Relaxed structures: V11Ir

One point defect at a time was put into V11Ir: V vacancy (site 1 of 5); V vacancy (site 2 of 5); V vacancy (site 4 of 5). The perfect cell has 24 atoms. Its lattice was held, and the atoms relaxed.

V11Ir (C2/m), relaxed in r2SCAN:
{"group": "C2/m", "cell": {"a": 7.318, "b": 12.552, "c": 4.234, "beta": 125.35}, "sites": [["Ir", "2d", 0, 0.5, 0.5], ["V", "2a", 0, 0, 0], ["V", "4g", 0, 0.3314, 0], ["V", "4h", 0, 0.1654, 0.5], ["V", "4i", 0.2457, 0, 0.7456], ["V", "8j", 0.2478, 0.1682, 0.2479]]}

V11Ir (started in C2/m), relaxed in PBEsol (doubtful: it relaxed to a cell whose proportions differ from the given one's by over 8%):
{"group": "Immm", "cell": {"a": 4.202, "b": 5.925, "c": 12.473}, "sites": [["Ir", "2d", 0, 0.5, 0], ["V", "2a", 0, 0, 0], ["V", "4h", 0, 0.2551, 0.5], ["V", "4i", 0, 0, 0.3322], ["V", "4j", 0, 0.5, 0.3343], ["V", "8l", 0, 0.2476, 0.1683]]}

A neutral V vacancy (site 1 of 5) in V11Ir (C2/m), 24-atom cell, relaxed in r2SCAN:
{"group": "C2/m", "cell": {"a": 7.318, "b": 12.552, "c": 7.318, "beta": 109.3}, "sites": [["Ir", "4i", 0.2468, 0.5, 0.2515], ["V", "2d", 0, 0.5, 0.5], ["V", "4g", 0, 0.3315, 0], ["V", "4h", 0, 0.1639, 0.5], ["V", "4i", 0.1203, 0, 0.3579], ["V", "4i", 0.1409, 0.5, 0.88], ["V", "8j", 0.121, 0.1625, 0.8838], ["V", "8j", 0.1233, 0.3324, 0.3729], ["V", "8j", 0.2435, 0.3308, 0.7432]]}

A neutral V vacancy (site 1 of 5) in V11Ir (C2/m), 24-atom cell, relaxed in PBEsol (doubtful: it relaxed to a cell whose proportions differ from the given one's by over 8%):
{"group": "C2/m", "cell": {"a": 7.263, "b": 12.473, "c": 7.263, "beta": 109.31}, "sites": [["Ir", "4i", 0.2461, 0.5, 0.2524], ["V", "2d", 0, 0.5, 0.5], ["V", "4g", 0, 0.3324, 0], ["V", "4h", 0, 0.1633, 0.5], ["V", "4i", 0.1213, 0, 0.3581], ["V", "4i", 0.1404, 0.5, 0.8793], ["V", "8j", 0.1213, 0.1631, 0.8834], ["V", "8j", 0.1227, 0.332, 0.3734], ["V", "8j", 0.2441, 0.3307, 0.7442]]}

A neutral V vacancy (site 2 of 5) in V11Ir (C2/m), 24-atom cell, relaxed in r2SCAN:
23
Lattice="-2.1168 -2.9844 6.2758 2.1168 2.9844 6.2758 -4.2337 5.9688 0" pbc="T T T"
V -2.126 3.067 2.006
V 0.008 1.464 2.09
V -4.277 4.468 2.097
V -2.129 4.448 4.143
V -4.22 5.972 4.138
V -2.069 1.465 4.155
V -0.019 3.022 4.22
V -4.213 2.934 4.257
Ir -2.109 -0.002 6.276
V -0.005 1.562 6.276
V -6.239 2.909 6.276
V -2.238 2.904 6.276
V -0.004 4.494 6.276
V -4.233 4.564 6.276
Ir -2.121 5.957 6.276
V -4.213 2.934 8.295
V -0.019 3.022 8.331
V -2.069 1.465 8.397
V -2.129 4.448 8.409
V -4.22 5.972 8.414
V 0.008 1.464 10.462
V -2.126 3.067 10.546
V -4.277 4.468 10.454

A neutral V vacancy (site 2 of 5) in V11Ir (C2/m), 24-atom cell, relaxed in PBEsol (doubtful: it relaxed to a cell whose proportions differ from the given one's by over 8%):
23
Lattice="-2.1009 -2.9623 6.2366 2.1009 2.9623 6.2366 -4.2018 5.9246 0" pbc="T T T"
V -2.112 3.034 1.993
V 0.007 1.455 2.081
V -4.234 4.439 2.09
V -2.062 1.463 4.123
V -2.11 4.416 4.123
V -4.189 5.932 4.124
V -4.181 2.924 4.204
V -0.018 2.998 4.191
Ir -2.101 -0.002 6.237
V -0.007 1.548 6.237
V -6.191 2.88 6.237
V -2.221 2.882 6.237
V -0.002 4.443 6.237
V -4.204 4.521 6.237
Ir -2.1 5.913 6.237
V -4.181 2.924 8.269
V -0.018 2.998 8.282
V -4.189 5.932 8.349
V -2.062 1.463 8.35
V -2.11 4.416 8.35
V 0.007 1.455 10.392
V -4.234 4.439 10.383
V -2.112 3.034 10.48

A neutral V vacancy (site 4 of 5) in V11Ir (C2/m), 24-atom cell, relaxed in r2SCAN:
23
Lattice="-2.1168 -2.9844 6.2758 2.1168 2.9844 6.2758 -4.2337 5.9688 0" pbc="T T T"
V -0.106 1.424 2.115
V -2.117 3.072 2.113
V -4.325 4.546 2.124
V -2.1 1.434 4.073
V -4.234 2.984 4.164
V 0 2.984 4.194
V -2.096 4.454 4.171
V -4.177 5.969 4.218
V -6.305 2.981 6.225
V -2.163 2.988 6.225
Ir -2.117 0 6.272
V -4.219 1.499 6.275
V -0.019 1.589 6.34
V 0.019 4.38 6.34
V -4.248 4.47 6.275
Ir -2.117 5.969 6.307
V -2.011 1.56 8.391
V -4.234 2.984 8.363
V -2.025 4.407 8.4
V -4.234 5.881 8.389
V -0.016 1.55 10.349
V -4.255 4.5 10.447
V -2.174 2.984 10.494

A neutral V vacancy (site 4 of 5) in V11Ir (C2/m), 24-atom cell, relaxed in PBEsol (doubtful: it relaxed to a cell whose proportions differ from the given one's by over 8%):
23
Lattice="-2.1009 -2.9623 6.2366 2.1009 2.9623 6.2366 -4.2018 5.9246 0" pbc="T T T"
V -0.096 1.42 2.107
V -2.101 3.04 2.09
V -4.284 4.51 2.114
V -2.086 1.434 4.052
V -4.202 2.962 4.138
V -2.083 4.419 4.142
V 0 2.962 4.166
V -4.151 5.926 4.196
Ir -2.101 0 6.233
V -4.188 1.495 6.236
V -6.262 2.961 6.191
V -2.142 2.964 6.191
V -4.216 4.429 6.236
V -0.016 1.576 6.291
V 0.016 4.349 6.291
Ir -2.101 5.925 6.266
V -2.005 1.542 8.343
V -4.202 2.962 8.313
V -4.202 5.847 8.327
V -2.019 4.376 8.351
V -0.015 1.528 10.289
V -2.152 2.961 10.433
V -4.22 4.467 10.378
